Relaxed surfaces of NiSb2O6 (P42/mnm)

Miller indices refer to the conventional cell with roughly a = 4.6 Å, c = 9.2 Å. A slab's termination, or an adsorbate's site, needn't be the most stable one. Unless it was free, the lattice is the bulk crystal's, which may come from another functional.

A (110) slab (16 Ni, 96 O and 32 Sb atoms), relaxed in r2SCAN+rVV10+U:
144
Lattice="9.2461 0 0 0 13.1393 0 0 0 26.7344" pbc="T T F"
O 4.623 3.283 7.029
O 4.623 9.853 7.029
O 1.573 3.284 7.08
O 7.673 3.284 7.08
O 1.573 9.854 7.08
O 7.673 9.854 7.08
Sb 3.06 3.283 8.216
Sb 6.186 3.283 8.216
Sb 3.06 9.853 8.216
Sb 6.186 9.853 8.216
O 0 1.232 8.332
O 3.042 1.232 8.315
O 6.204 1.232 8.315
Ni 0 3.284 8.27
O 0 5.335 8.335
O 3.042 5.335 8.317
O 6.204 5.335 8.317
O 0 7.801 8.332
O 3.042 7.801 8.315
O 6.204 7.801 8.315
Ni 0 9.853 8.27
O 0 11.904 8.335
O 3.042 11.905 8.317
O 6.204 11.905 8.317
Ni 4.623 -0.001 8.53
Ni 4.623 6.569 8.53
Sb 1.562 6.568 8.59
Sb 7.684 6.568 8.59
Sb 1.562 13.138 8.59
Sb 7.684 13.138 8.59
O 4.623 3.283 9.547
O 4.623 9.853 9.547
O 1.62 3.283 9.693
O 7.626 3.283 9.693
O 1.62 9.853 9.693
O 7.626 9.853 9.693
O 1.572 0 10.504
O 4.623 0 10.529
O 7.674 0 10.504
O 1.572 6.569 10.504
O 4.623 6.569 10.529
O 7.674 6.569 10.504
Sb 1.553 3.284 11.64
Ni 4.623 3.284 11.586
Sb 7.693 3.284 11.64
Sb 1.553 9.854 11.64
Ni 4.623 9.854 11.586
Sb 7.693 9.854 11.64
O 0 2.025 11.706
O 3.048 1.972 11.712
O 6.198 1.972 11.712
O 0 4.544 11.705
O 3.048 4.597 11.711
O 6.198 4.597 11.711
O 3.048 8.542 11.712
O 6.198 8.542 11.712
O 0 8.595 11.706
O 0 11.114 11.705
O 3.048 11.166 11.711
O 6.198 11.166 11.711
Ni 0 0 11.831
Sb 3.085 0 11.819
Sb 6.161 0 11.819
Ni 0 6.569 11.831
Sb 3.085 6.569 11.819
Sb 6.161 6.569 11.819
O 1.589 -0.001 13.089
O 4.623 -0.001 13.064
O 7.657 -0.001 13.089
O 1.589 6.569 13.089
O 4.623 6.569 13.064
O 7.657 6.569 13.089
O 1.589 3.285 13.646
O 7.657 3.285 13.646
O 1.589 9.855 13.646
O 7.657 9.855 13.646
O 4.623 3.286 13.671
O 4.623 9.856 13.671
Ni 0 3.285 14.904
Sb 3.085 3.285 14.916
Sb 6.161 3.285 14.916
Ni 0 9.855 14.904
Sb 3.085 9.855 14.916
Sb 6.161 9.855 14.916
O 0 1.26 15.028
O 3.048 1.313 15.021
O 6.198 1.313 15.021
O 0 5.311 15.03
O 3.048 5.258 15.023
O 6.199 5.258 15.023
O 0 7.83 15.028
O 3.048 7.882 15.021
O 6.198 7.882 15.021
O 3.048 11.828 15.023
O 6.199 11.828 15.023
O 0 11.88 15.03
Sb 1.553 0.001 15.094
Ni 4.623 0.001 15.148
Sb 7.693 0.001 15.094
Sb 1.553 6.57 15.094
Ni 4.623 6.57 15.148
Sb 7.693 6.57 15.094
O 1.572 3.284 16.231
O 4.623 3.285 16.205
O 7.674 3.284 16.231
O 1.572 9.854 16.231
O 4.623 9.854 16.205
O 7.674 9.854 16.231
O 1.62 0.003 17.041
O 7.626 0.003 17.041
O 1.62 6.573 17.041
O 7.626 6.573 17.041
O 4.623 0.002 17.188
O 4.623 6.572 17.188
Sb 1.562 3.286 18.144
Sb 7.684 3.286 18.144
Sb 1.562 9.856 18.144
Sb 7.684 9.856 18.144
Ni 4.623 3.286 18.204
Ni 4.623 9.856 18.204
O 0 2.053 18.404
O 3.041 2.053 18.42
O 6.205 2.053 18.42
O 0 4.52 18.4
O 3.042 4.519 18.417
O 6.204 4.519 18.417
O 0 8.623 18.404
O 3.041 8.623 18.42
O 6.205 8.623 18.42
O 0 11.09 18.4
O 3.042 11.089 18.417
O 6.204 11.089 18.417
Ni 0 0.002 18.465
Sb 3.06 0.001 18.519
Sb 6.186 0.001 18.519
Ni 0 6.571 18.465
Sb 3.06 6.571 18.519
Sb 6.186 6.571 18.519
O 1.574 0 19.655
O 4.623 0 19.706
O 7.672 0 19.655
O 1.574 6.57 19.655
O 4.623 6.569 19.706
O 7.672 6.57 19.655

A (100) slab (8 Ni, 48 O and 16 Sb atoms), relaxed in r2SCAN+rVV10+U:
72
Lattice="4.6454 0 0 0 9.2461 0 0 0 32.3775" pbc="T T F"
O 2.978 3 6.982
O 2.978 6.246 6.982
O 3.185 0 7.086
Sb 2.441 1.561 8.046
Ni 2.335 4.623 7.985
Sb 2.441 7.685 8.046
O 1.341 0 8.775
O 1.301 3.01 8.89
O 1.301 6.236 8.89
O 3.698 1.561 9.528
O 3.718 4.623 9.502
O 3.698 7.685 9.528
Ni 0.049 0 10.382
Sb 0.016 3.079 10.373
Sb 0.016 6.167 10.373
O 0.923 4.623 11.242
O 0.971 1.586 11.273
O 0.971 7.66 11.273
O 3.258 0 11.835
O 3.285 3.041 11.802
O 3.285 6.205 11.802
Sb 2.351 1.549 12.702
Ni 2.348 4.623 12.703
Sb 2.351 7.697 12.702
O 1.452 0 13.579
O 1.418 3.038 13.61
O 1.418 6.208 13.61
O 3.742 1.585 14.118
O 3.776 4.623 14.148
O 3.742 7.661 14.118
Ni 0.026 0 15.027
Sb 0.026 3.074 15.027
Sb 0.026 6.173 15.027
O 0.954 1.585 15.937
O 0.921 4.623 15.906
O 0.954 7.661 15.937
O 3.277 3.038 16.441
O 3.277 6.208 16.441
O 3.244 0 16.472
Sb 2.348 1.549 17.351
Ni 2.349 4.623 17.351
Sb 2.348 7.697 17.351
O 1.453 0 18.23
O 1.419 3.038 18.259
O 1.419 6.208 18.259
O 3.741 1.585 18.768
O 3.774 4.623 18.799
O 3.741 7.661 18.768
Ni 0.025 0 19.675
Sb 0.028 3.074 19.676
Sb 0.028 6.172 19.676
O 0.936 4.623 20.543
O 0.963 1.582 20.576
O 0.963 7.665 20.576
O 3.246 0 21.136
O 3.294 3.037 21.105
O 3.294 6.21 21.105
Sb 2.338 1.544 22.005
Ni 2.372 4.623 21.996
Sb 2.338 7.702 22.005
O 1.375 3.062 22.849
O 1.375 6.184 22.849
O 1.395 0 22.875
O 3.623 1.613 23.488
O 3.623 7.633 23.488
O 3.663 4.623 23.603
Sb 0.118 3.062 24.332
Sb 0.118 6.184 24.332
Ni 0.012 0 24.393
O 0.862 4.623 25.292
O 0.656 1.623 25.395
O 0.656 7.623 25.395

A (101) slab (12 Ni, 72 O and 24 Sb atoms), relaxed in r2SCAN+rVV10+U:
108
Lattice="9.2909 0 0 0 10.3475 0 0 0 26.733" pbc="T T F"
O 2.844 5.482 6.993
O 7.489 5.482 6.993
O 1.161 8.952 7.154
O 5.806 8.952 7.154
Ni 2.113 7.282 7.396
Ni 6.758 7.282 7.396
O 3.112 2.771 8.312
O 7.758 2.771 8.312
O 3.63 7.908 8.539
O 8.275 7.908 8.539
O 0.852 1.06 8.594
O 5.498 1.06 8.594
Sb 2.359 4.556 8.552
Sb 7.004 4.556 8.552
Sb 0.123 9.63 8.574
Sb 4.769 9.63 8.574
O 1.174 6.183 8.733
O 5.819 6.183 8.733
O 3.184 10.333 9.566
O 7.83 10.333 9.566
Sb 2.26 1.754 9.774
Sb 6.905 1.754 9.774
O 1.309 3.539 9.915
O 5.954 3.539 9.915
O 3.595 5.195 9.895
O 8.24 5.195 9.895
Sb 4.54 6.914 10.007
Sb 9.186 6.914 10.007
O 0.849 8.656 10.103
O 5.495 8.656 10.103
O 3.659 2.337 11.122
O 8.305 2.337 11.122
O 1.372 0.844 11.32
O 6.017 0.844 11.32
Ni 4.595 4.157 11.317
Ni 9.241 4.157 11.317
O 3.17 7.529 11.251
O 7.815 7.529 11.251
Ni 2.293 9.366 11.277
Ni 6.938 9.366 11.277
O 0.847 5.987 11.474
O 5.493 5.987 11.474
O 3.723 10.006 12.504
O 8.368 10.006 12.504
Sb 4.607 1.442 12.611
Sb 9.253 1.442 12.611
O 3.161 4.808 12.634
O 7.806 4.808 12.634
Sb 2.254 6.586 12.724
Sb 6.899 6.586 12.724
O 0.888 3.168 12.829
O 5.534 3.168 12.829
O 1.361 8.353 12.825
O 6.006 8.353 12.825
O 3.211 2.088 13.904
O 7.856 2.088 13.904
O 3.683 7.251 13.909
O 8.329 7.251 13.909
Sb 4.576 9.018 14.009
Sb 9.222 9.018 14.009
O 0.838 0.448 14.099
O 5.483 0.448 14.099
Sb 2.284 3.814 14.123
Sb 6.93 3.814 14.123
O 1.4 5.597 14.23
O 6.046 5.597 14.23
O 3.17 9.617 15.259
O 7.816 9.617 15.259
Ni 2.272 1.1 15.417
Ni 6.918 1.1 15.417
O 3.694 4.412 15.413
O 8.34 4.412 15.413
Ni 4.616 6.238 15.456
Ni 9.261 6.238 15.456
O 0.847 8.074 15.482
O 5.492 8.074 15.482
O 1.336 2.919 15.612
O 5.982 2.919 15.612
O 3.172 6.947 16.63
O 7.818 6.947 16.63
Sb 2.218 8.69 16.726
Sb 6.863 8.69 16.726
O 1.272 0.061 16.839
O 5.917 0.061 16.839
O 3.632 1.717 16.818
O 8.277 1.717 16.819
Sb 4.583 3.502 16.96
Sb 9.228 3.502 16.96
O 0.862 5.27 17.168
O 5.507 5.27 17.168
O 3.496 9.421 18
O 8.142 9.421 18
O 3.175 4.196 18.14
O 7.82 4.196 18.14
Sb 0.036 0.7 18.181
Sb 4.681 0.7 18.181
Sb 2.446 5.973 18.16
Sb 7.091 5.973 18.16
O 1.307 7.695 18.194
O 5.952 7.695 18.194
O 0.79 2.485 18.421
O 5.435 2.485 18.421
Ni 4.436 8.322 19.338
Ni 9.081 8.322 19.338
O 3.484 6.652 19.579
O 8.129 6.652 19.579
O 0.521 10.122 19.74
O 5.166 10.122 19.74

A (110) slab (24 Ni, 144 O and 48 Sb atoms), relaxed in r2SCAN+rVV10+U with the first 72 atoms held:
216
Lattice="9.2461 0 0 0 13.1393 0 0 0 33.304" pbc="T T F"
O 1.585 3.285 13.71
O 7.661 3.285 13.71
O 1.585 9.854 13.71
O 7.661 9.854 13.71
O 4.623 3.285 13.755
O 4.623 9.854 13.755
Sb 1.549 0 15.01
Ni 4.623 0 15.01
Sb 7.697 0 15.01
O 0 1.254 15.01
O 3.038 1.3 15.01
O 6.208 1.3 15.01
Ni 0 3.285 15.01
Sb 3.074 3.285 15.01
Sb 6.172 3.285 15.01
O 0 5.316 15.01
O 3.038 5.27 15.01
O 6.208 5.27 15.01
Sb 1.549 6.57 15.01
Ni 4.623 6.57 15.01
Sb 7.697 6.57 15.01
O 0 7.824 15.01
O 3.038 7.87 15.01
O 6.208 7.87 15.01
Ni 0 9.854 15.01
Sb 3.074 9.854 15.01
Sb 6.172 9.854 15.01
O 3.038 11.839 15.01
O 6.208 11.839 15.01
O 0 11.885 15.01
O 1.585 3.285 16.31
O 4.623 3.285 16.264
O 7.661 3.285 16.31
O 1.585 9.854 16.31
O 4.623 9.854 16.264
O 7.661 9.854 16.31
O 1.585 0 16.994
O 4.623 0 17.04
O 7.661 0 16.994
O 1.585 6.57 16.994
O 4.623 6.57 17.04
O 7.661 6.57 16.994
Ni 0 0 18.294
Sb 3.074 0 18.294
Sb 6.172 0 18.294
O 0 2.031 18.294
O 3.038 1.985 18.294
O 6.208 1.985 18.294
Sb 1.549 3.285 18.294
Ni 4.623 3.285 18.294
Sb 7.697 3.285 18.294
O 0 4.539 18.294
O 3.038 4.585 18.294
O 6.208 4.585 18.294
Ni 0 6.57 18.294
Sb 3.074 6.57 18.294
Sb 6.172 6.57 18.294
O 0 8.6 18.294
O 3.038 8.555 18.294
O 6.208 8.555 18.294
Sb 1.549 9.854 18.294
Ni 4.623 9.854 18.294
Sb 7.697 9.854 18.294
O 0 11.109 18.294
O 3.038 11.154 18.294
O 6.208 11.154 18.294
O 4.623 0 19.549
O 4.623 6.57 19.549
O 1.585 0 19.594
O 7.661 0 19.594
O 1.585 6.57 19.594
O 7.661 6.57 19.594
O 1.572 3.285 7.118
O 4.623 3.285 7.067
O 7.674 3.285 7.118
O 1.572 9.854 7.118
O 4.623 9.854 7.067
O 7.674 9.854 7.118
O 0 1.234 8.317
O 3.044 1.232 8.308
O 6.202 1.232 8.308
Ni 0 3.285 8.307
Sb 3.06 3.284 8.255
Sb 6.186 3.284 8.255
O 0 5.335 8.319
O 3.044 5.337 8.309
O 6.202 5.337 8.309
O 0 7.804 8.317
O 3.044 7.802 8.308
O 6.202 7.802 8.308
Ni 0 9.854 8.307
Sb 3.06 9.854 8.255
Sb 6.186 9.854 8.255
O 0 11.905 8.319
O 3.044 11.906 8.309
O 6.202 11.906 8.309
Ni 4.623 -0.001 8.498
Ni 4.623 6.569 8.498
Sb 1.561 0 8.561
Sb 7.685 0 8.561
Sb 1.561 6.569 8.561
Sb 7.685 6.569 8.561
O 4.623 3.284 9.588
O 4.623 9.854 9.588
O 1.621 3.284 9.736
O 7.625 3.284 9.736
O 1.621 9.854 9.736
O 7.625 9.854 9.736
O 1.572 0 10.475
O 4.623 0 10.491
O 7.674 0 10.475
O 1.572 6.57 10.475
O 4.623 6.57 10.491
O 7.674 6.57 10.475
O 0 2.024 11.733
O 3.05 1.971 11.734
O 6.196 1.971 11.734
Sb 1.554 3.285 11.697
Ni 4.623 3.285 11.652
Sb 7.692 3.285 11.697
O 0 4.545 11.733
O 3.05 4.598 11.734
O 6.196 4.598 11.734
O 3.05 8.541 11.734
O 6.196 8.541 11.734
O 0 8.594 11.733
Sb 1.554 9.854 11.697
Ni 4.623 9.854 11.652
Sb 7.692 9.854 11.697
O 0 11.115 11.733
O 3.05 11.168 11.734
O 6.196 11.168 11.734
Ni 0 0 11.789
Sb 3.086 0 11.774
Sb 6.161 0 11.774
Ni 0 6.57 11.789
Sb 3.086 6.57 11.774
Sb 6.161 6.57 11.774
O 1.584 0 13.037
O 4.623 0 13.01
O 7.662 0 13.037
O 1.584 6.569 13.037
O 4.623 6.57 13.01
O 7.662 6.569 13.037
O 1.584 3.285 20.267
O 4.623 3.285 20.294
O 7.662 3.285 20.267
O 1.584 9.855 20.267
O 4.623 9.855 20.294
O 7.662 9.855 20.267
Ni 0 3.285 21.516
Sb 3.086 3.285 21.53
Sb 6.161 3.285 21.53
Ni 0 9.855 21.516
Sb 3.086 9.855 21.53
Sb 6.161 9.855 21.53
Sb 1.554 0 21.607
Sb 7.692 0 21.607
O 0 1.261 21.57
O 3.05 1.314 21.569
O 6.196 1.314 21.569
O 0 5.309 21.571
O 3.05 5.256 21.57
O 6.196 5.256 21.57
Sb 1.554 6.57 21.607
Sb 7.692 6.57 21.607
O 0 7.83 21.57
O 3.05 7.883 21.569
O 6.196 7.883 21.569
O 3.05 11.826 21.57
O 6.196 11.826 21.57
O 0 11.879 21.571
Ni 4.623 0 21.652
Ni 4.623 6.57 21.652
O 1.572 3.284 22.829
O 4.623 3.284 22.813
O 7.674 3.284 22.829
O 1.572 9.854 22.829
O 4.623 9.854 22.813
O 7.674 9.854 22.829
O 1.621 0.001 23.568
O 7.625 0.001 23.568
O 1.621 6.571 23.568
O 7.625 6.571 23.568
O 4.623 0.001 23.716
O 4.623 6.571 23.716
Sb 1.561 3.285 24.743
Sb 7.685 3.285 24.743
Sb 1.561 9.855 24.743
Sb 7.685 9.855 24.743
Ni 4.623 3.284 24.806
Ni 4.623 9.854 24.806
Ni 0 0 24.997
Sb 3.06 0 25.049
Sb 6.186 0 25.049
O 0 2.051 24.987
O 3.043 2.053 24.997
O 6.203 2.053 24.997
O 0 4.519 24.985
O 3.044 4.517 24.994
O 6.202 4.517 24.994
Ni 0 6.57 24.997
Sb 3.06 6.57 25.049
Sb 6.186 6.57 25.049
O 0 8.621 24.987
O 3.043 8.622 24.997
O 6.203 8.622 24.997
O 0 11.089 24.985
O 3.044 11.087 24.994
O 6.202 11.087 24.994
O 4.623 0 26.238
O 1.572 6.568 26.186
O 4.623 6.57 26.238
O 7.674 6.568 26.186
O 1.572 13.138 26.186
O 7.674 13.138 26.186
